Relaxed structures: P6/mmm YGa2(0001) on Pm-3m ScPt3(111)

7 cells of YGa2(0001) on 4 of ScPt3(111), with [1-540] along [10-1]; the film is strained by +2.0% and +2.0% in the plane and −2.5% along its normal. The learned potential PET-MAD placed the film on the substrate, for up to three pairs of terminations. DFT then relaxed up to 6 Å on each side of the interface, with the rest of the substrate held and the rest of the film rigid, and the same atoms of each slab alone.

The interface (42 Ga, 72 Pt, 24 Sc and 21 Y atoms), relaxed in r2SCAN+rVV10:
159
Lattice="11.2386 0 0 -5.6193 9.7329 0 0 0 38.4" pbc="T T F"
Sc 2.806 1.625 7.336
Sc 8.425 1.625 7.336
Sc -0.004 6.492 7.336
Sc 5.616 6.492 7.336
Pt -0.002 1.657 7.366
Pt 5.617 1.657 7.366
Pt -1.38 4.043 7.365
Pt 1.377 4.044 7.365
Pt 4.24 4.043 7.365
Pt 6.996 4.044 7.365
Pt -2.812 6.524 7.366
Pt 2.807 6.524 7.366
Pt -4.189 8.909 7.365
Pt -1.433 8.911 7.365
Pt 1.43 8.909 7.365
Pt 4.186 8.911 7.365
Pt 1.407 0.816 9.646
Pt 4.212 0.815 9.645
Pt 7.026 0.816 9.646
Pt 9.831 0.815 9.645
Sc -0.001 3.246 9.607
Pt 2.809 3.245 9.645
Sc 5.618 3.246 9.607
Pt 8.428 3.245 9.645
Pt -1.403 5.683 9.646
Pt 1.402 5.682 9.645
Pt 4.216 5.683 9.646
Pt 7.021 5.682 9.645
Sc -2.811 8.113 9.607
Pt -0.001 8.111 9.645
Sc 2.808 8.113 9.607
Pt 5.619 8.111 9.645
Sc 0 0 11.917
Pt 2.81 0 11.917
Sc 5.619 0 11.917
Pt 8.429 0 11.917
Pt -1.405 2.433 11.917
Pt 1.405 2.433 11.917
Pt 4.215 2.433 11.917
Pt 7.024 2.433 11.917
Sc -2.81 4.866 11.917
Pt 0 4.866 11.917
Sc 2.81 4.866 11.917
Pt 5.619 4.866 11.917
Pt -4.214 7.3 11.917
Pt -1.405 7.3 11.917
Pt 1.405 7.3 11.917
Pt 4.215 7.3 11.917
Pt 0 1.622 14.211
Sc 2.81 1.622 14.211
Pt 5.619 1.622 14.211
Sc 8.429 1.622 14.211
Pt -1.405 4.055 14.211
Pt 1.405 4.055 14.211
Pt 4.215 4.055 14.211
Pt 7.024 4.055 14.211
Pt -2.81 6.489 14.211
Sc 0 6.489 14.211
Pt 2.81 6.489 14.211
Sc 5.619 6.489 14.211
Pt -4.215 8.922 14.211
Pt -1.405 8.922 14.211
Pt 1.405 8.922 14.211
Pt 4.215 8.922 14.211
Pt 1.422 0.801 16.516
Pt 4.2 0.829 16.494
Pt 7.052 0.808 16.494
Pt 9.816 0.785 16.518
Sc -0.001 3.24 16.454
Pt 2.839 3.233 16.513
Pt 8.417 3.229 16.52
Pt -1.411 5.701 16.519
Pt 1.405 5.692 16.52
Pt 4.21 5.668 16.461
Pt 7.031 5.672 16.453
Pt -0.012 8.084 16.497
Pt 5.622 8.114 16.459
Sc 5.635 3.228 16.591
Sc -2.803 8.126 16.591
Sc 2.791 8.099 16.582
Sc -0.001 9.729 18.535
Sc 2.823 4.862 18.711
Sc 8.414 4.864 18.707
Sc 5.627 9.713 18.713
Pt -1.344 2.426 18.785
Pt 1.369 2.477 18.768
Pt -0.025 4.804 18.776
Pt 5.642 4.895 18.767
Pt 4.231 7.263 18.76
Pt 6.987 7.289 18.761
Pt 2.812 0.11 19.029
Pt 7.131 2.359 19.015
Pt 4.271 2.455 19.038
Pt 1.295 7.228 19.031
Pt 2.808 9.652 19.042
Pt -1.459 7.327 19.06
Y 9.217 1.502 21.232
Y 2.466 2.325 21.224
Y 6.066 3.773 21.195
Y -0.492 5.799 21.235
Y 3.074 7.388 21.206
Y -3.543 8.196 21.204
Y -0.018 9.682 21.527
Ga -0.014 3.203 23.304
Ga 3.963 4.601 23.284
Ga -3.216 5.957 23.295
Ga 5.601 6.446 23.289
Ga 4.822 8.788 23.309
Ga 0.777 0.874 23.378
Ga 8.811 3.679 23.406
Ga 1.602 5.049 23.407
Ga 3.201 0.36 23.462
Ga 7.144 1.847 23.453
Ga 4.735 2.256 23.539
Ga 0.847 7.406 23.468
Ga -1.566 7.792 23.538
Ga 2.404 9.293 23.531
Y 9.649 1.372 25.421
Y 2.354 2.751 25.418
Y 6.399 4.178 25.406
Y -0.814 5.483 25.422
Y 3.242 6.892 25.406
Y -4.065 8.27 25.407
Y -0.013 9.691 25.488
Ga 3.196 0.421 27.395
Ga 0.788 0.885 27.379
Ga 7.209 1.812 27.395
Ga 4.802 2.275 27.379
Ga -0.016 3.202 27.395
Ga 8.815 3.666 27.379
Ga 3.998 4.593 27.395
Ga 1.591 5.056 27.379
Ga -3.227 5.983 27.395
Ga 5.604 6.447 27.379
Ga 0.787 7.374 27.395
Ga -1.62 7.837 27.379
Ga 4.801 8.764 27.395
Ga 2.393 9.227 27.379
Y 9.618 1.348 29.395
Y 2.393 2.738 29.395
Y 6.407 4.129 29.395
Y -0.818 5.519 29.395
Y 3.196 6.909 29.395
Y -4.029 8.3 29.395
Y -0.015 9.69 29.395
Ga 3.192 0.419 31.138
Ga 0.784 0.883 31.135
Ga 7.206 1.81 31.138
Ga 4.797 2.273 31.135
Ga -0.019 3.2 31.138
Ga 8.811 3.664 31.135
Ga 3.995 4.59 31.138
Ga 1.586 5.054 31.135
Ga -3.23 5.981 31.138
Ga 5.6 6.445 31.135
Ga 0.784 7.371 31.138
Ga -1.625 7.835 31.135
Ga 4.798 8.762 31.138
Ga 2.389 9.225 31.135

The strained slab of P6/mmm YGa2(0001) alone (42 Ga and 21 Y atoms), relaxed in r2SCAN+rVV10:
63
Lattice="11.2386 0 0 -5.6193 9.7329 0 0 0 23.04" pbc="T T F"
Y 9.61 1.336 6.862
Y 2.386 2.726 6.862
Y 6.399 4.116 6.862
Y -0.825 5.507 6.862
Y 3.188 6.897 6.862
Y -4.036 8.288 6.862
Y -0.023 9.678 6.862
Ga 3.184 0.411 8.585
Ga 0.784 0.87 8.583
Ga 7.197 1.801 8.585
Ga 4.798 2.26 8.583
Ga -0.027 3.192 8.585
Ga 8.812 3.651 8.583
Ga 3.986 4.582 8.585
Ga 1.587 5.041 8.583
Ga -3.238 5.973 8.585
Ga 5.601 6.432 8.583
Ga 0.775 7.363 8.585
Ga -1.624 7.822 8.583
Ga 4.789 8.753 8.585
Ga 2.39 9.212 8.583
Y 9.611 1.336 10.638
Y 2.386 2.726 10.638
Y 6.4 4.117 10.638
Y -0.825 5.507 10.638
Y 3.188 6.897 10.638
Y -4.036 8.288 10.638
Y -0.023 9.678 10.638
Ga 3.188 0.409 12.54
Ga 0.781 0.872 12.524
Ga 7.202 1.799 12.54
Ga 4.795 2.263 12.524
Ga -0.023 3.19 12.54
Ga 8.808 3.653 12.524
Ga 3.991 4.58 12.54
Ga 1.584 5.044 12.524
Ga -3.233 5.97 12.54
Ga 5.597 6.434 12.524
Ga 0.78 7.361 12.54
Ga -1.627 7.824 12.524
Ga 4.794 8.751 12.54
Ga 2.386 9.215 12.524
Y 9.611 1.335 14.539
Y 2.386 2.725 14.539
Y 6.4 4.116 14.539
Y -0.825 5.506 14.539
Y 3.189 6.897 14.539
Y -4.036 8.287 14.539
Y -0.022 9.678 14.539
Ga 3.185 0.407 16.282
Ga 0.777 0.87 16.28
Ga 7.199 1.797 16.282
Ga 4.79 2.261 16.28
Ga -0.026 3.187 16.282
Ga 8.804 3.651 16.28
Ga 3.988 4.578 16.282
Ga 1.579 5.041 16.28
Ga -3.237 5.968 16.282
Ga 5.593 6.432 16.28
Ga 0.777 7.359 16.282
Ga -1.632 7.822 16.28
Ga 4.791 8.749 16.282
Ga 2.382 9.213 16.28

The interface (42 Ga, 72 Pt, 24 Sc and 21 Y atoms), relaxed in r2SCAN+rVV10:
159
Lattice="11.2386 0 0 -5.6193 9.7329 0 0 0 38.4" pbc="T T F"
Sc 2.806 1.625 7.471
Sc 8.425 1.625 7.471
Pt -0.002 1.657 7.501
Pt 5.617 1.657 7.501
Pt -1.38 4.043 7.5
Pt 1.377 4.044 7.5
Pt 4.24 4.043 7.5
Pt 6.996 4.044 7.5
Pt -2.812 6.524 7.501
Sc -0.004 6.492 7.471
Pt 2.807 6.524 7.501
Sc 5.616 6.492 7.471
Pt -4.189 8.909 7.5
Pt -1.433 8.911 7.5
Pt 1.43 8.909 7.5
Pt 4.186 8.911 7.5
Sc -0.001 3.246 9.742
Sc 5.618 3.246 9.742
Sc -2.811 8.113 9.742
Sc 2.808 8.113 9.742
Pt 1.407 0.816 9.78
Pt 4.212 0.815 9.78
Pt 7.026 0.816 9.78
Pt 9.831 0.815 9.78
Pt 2.809 3.245 9.779
Pt 8.428 3.245 9.779
Pt -1.403 5.683 9.78
Pt 1.402 5.682 9.78
Pt 4.216 5.683 9.78
Pt 7.021 5.682 9.78
Pt -0.001 8.111 9.779
Pt 5.619 8.111 9.779
Sc 0 0 12.052
Pt 2.81 0 12.052
Sc 5.619 0 12.052
Pt 8.429 0 12.052
Pt -1.405 2.433 12.052
Pt 1.405 2.433 12.052
Pt 4.215 2.433 12.052
Pt 7.024 2.433 12.052
Sc -2.81 4.866 12.052
Pt 0 4.866 12.052
Sc 2.81 4.866 12.052
Pt 5.619 4.866 12.052
Pt -4.214 7.3 12.052
Pt -1.405 7.3 12.052
Pt 1.405 7.3 12.052
Pt 4.215 7.3 12.052
Pt 0 1.622 14.346
Sc 2.81 1.622 14.346
Pt 5.619 1.622 14.346
Sc 8.429 1.622 14.346
Pt -1.405 4.055 14.346
Pt 1.405 4.055 14.346
Pt 4.215 4.055 14.346
Pt 7.024 4.055 14.346
Pt -2.81 6.489 14.346
Sc 0 6.489 14.346
Pt 2.81 6.489 14.346
Sc 5.619 6.489 14.346
Pt -4.215 8.922 14.346
Pt -1.405 8.922 14.346
Pt 1.405 8.922 14.346
Pt 4.215 8.922 14.346
Pt 1.417 0.829 16.631
Pt 4.214 0.823 16.603
Pt 7.025 0.831 16.619
Pt 9.818 0.795 16.622
Pt 8.456 3.233 16.621
Pt -1.391 5.668 16.604
Pt 7.002 5.677 16.621
Sc -2.808 8.11 16.631
Pt 0.015 8.089 16.619
Pt 5.614 8.103 16.607
Sc 0.018 3.226 16.686
Pt 2.804 3.248 16.681
Sc 5.629 3.263 16.683
Pt 1.422 5.679 16.68
Pt 4.216 5.66 16.682
Sc 2.791 8.106 16.682
Sc -2.774 4.913 18.778
Sc -0.05 9.73 18.779
Sc 5.647 9.68 18.782
Pt 2.83 0.017 18.924
Pt 8.36 0.027 18.939
Pt 4.231 2.412 18.946
Pt 9.843 2.353 18.939
Pt 7.086 2.476 18.927
Pt -0.017 4.861 18.945
Pt -1.393 7.277 18.911
Pt 4.222 7.316 18.943
Pt 7.003 7.297 18.922
Sc 2.811 4.862 18.955
Pt 1.43 2.409 19.116
Pt 5.636 4.897 19.108
Pt 1.373 7.284 19.09
Ga -2.803 8.104 20.939
Ga 5.845 2.014 21.064
Ga -1.171 3.657 21.075
Ga 3.755 8.91 21.07
Ga 1.937 0.73 21.205
Ga -0.471 1.276 21.193
Ga 7.555 3.813 21.182
Ga 6.816 6.177 21.211
Ga -0.324 7.679 21.195
Ga 1.346 9.502 21.2
Ga 3.436 2.687 21.272
Ga 0.614 5.404 21.278
Ga 4.38 6.492 21.271
Ga 2.812 4.862 22.156
Y 4.385 0.227 22.988
Y 8.429 1.625 23.035
Y -1.991 5.82 22.986
Y 6.04 8.556 22.995
Y 1.059 2.884 23.135
Y 5.399 4.332 23.132
Y 1.971 7.365 23.129
Ga 2.812 4.863 24.89
Ga 2 0.678 25.111
Ga 6.021 2.071 25.104
Ga -1.218 3.48 25.102
Ga 6.839 6.255 25.095
Ga -0.413 7.66 25.078
Ga -2.808 8.104 25.127
Ga 3.621 9.041 25.106
Ga -0.414 1.144 25.155
Ga 3.615 2.531 25.249
Ga 7.639 3.927 25.164
Ga 1.207 9.511 25.166
Ga 0.392 5.333 25.265
Ga 4.43 6.722 25.255
Y 4.416 0.228 27.088
Y 8.429 1.618 27.088
Y 1.204 3.009 27.088
Y 5.218 4.399 27.088
Y -2.006 5.79 27.088
Y 2.007 7.18 27.088
Y 6.021 8.57 27.088
Ga 2.003 0.693 29.114
Ga -0.404 1.156 29.103
Ga 6.017 2.084 29.114
Ga 3.61 2.546 29.103
Ga -1.208 3.474 29.114
Ga 7.624 3.937 29.103
Ga 2.806 4.865 29.114
Ga 0.399 5.327 29.103
Ga 6.82 6.255 29.114
Ga 4.413 6.718 29.103
Ga -0.405 7.646 29.114
Ga -2.812 8.108 29.103
Ga 3.609 9.036 29.114
Ga 1.202 9.499 29.103
Y 4.408 0.229 30.93
Y 8.422 1.619 30.93
Y 1.197 3.01 30.93
Y 5.211 4.4 30.93
Y -2.014 5.79 30.93
Y 2 7.181 30.93
Y 6.014 8.571 30.93

The strained slab of P6/mmm YGa2(0001) alone (42 Ga and 21 Y atoms), relaxed in r2SCAN+rVV10:
63
Lattice="11.2386 0 0 -5.6193 9.7329 0 0 0 23.04" pbc="T T F"
Ga 2.01 0.69 6.878
Ga -0.398 1.152 6.875
Ga 6.024 2.081 6.878
Ga 3.616 2.542 6.872
Ga -1.201 3.471 6.878
Ga 7.63 3.933 6.872
Ga 2.813 4.862 6.878
Ga 0.405 5.324 6.873
Ga 6.826 6.252 6.879
Ga 4.419 6.714 6.874
Ga -0.398 7.642 6.877
Ga -2.806 8.104 6.874
Ga 3.615 9.033 6.875
Ga 1.208 9.494 6.875
Y 4.418 0.226 8.529
Y 8.432 1.617 8.529
Y 1.207 3.007 8.529
Y 5.221 4.397 8.529
Y -2.004 5.787 8.529
Y 2.01 7.178 8.529
Y 6.024 8.568 8.529
Ga 1.21 9.492 10.55
Ga 2.008 0.693 10.558
Ga -0.396 1.149 10.551
Ga 6.022 2.083 10.559
Ga 3.618 2.54 10.552
Ga -1.203 3.474 10.558
Ga 7.632 3.93 10.552
Ga 2.811 4.864 10.558
Ga 0.407 5.32 10.551
Ga 6.825 6.255 10.558
Ga 4.421 6.711 10.55
Ga -0.4 7.645 10.558
Ga -2.804 8.101 10.551
Ga 3.614 9.036 10.559
Y 4.419 0.226 12.444
Y 8.432 1.616 12.444
Y 1.208 3.007 12.444
Y 5.221 4.397 12.444
Y -2.003 5.788 12.444
Y 2.01 7.178 12.444
Y 6.024 8.569 12.444
Ga 2.007 0.691 14.47
Ga -0.401 1.154 14.459
Ga 6.02 2.082 14.47
Ga 3.613 2.545 14.459
Ga -1.204 3.472 14.47
Ga 7.627 3.935 14.459
Ga 2.809 4.863 14.47
Ga 0.402 5.325 14.459
Ga 6.823 6.253 14.47
Ga 4.416 6.716 14.459
Ga -0.402 7.644 14.47
Ga -2.809 8.106 14.459
Ga 3.612 9.034 14.47
Ga 1.205 9.497 14.459
Y 4.411 0.227 16.286
Y 8.425 1.617 16.286
Y 1.2 3.008 16.286
Y 5.214 4.398 16.286
Y -2.011 5.788 16.286
Y 2.003 7.179 16.286
Y 6.017 8.569 16.286
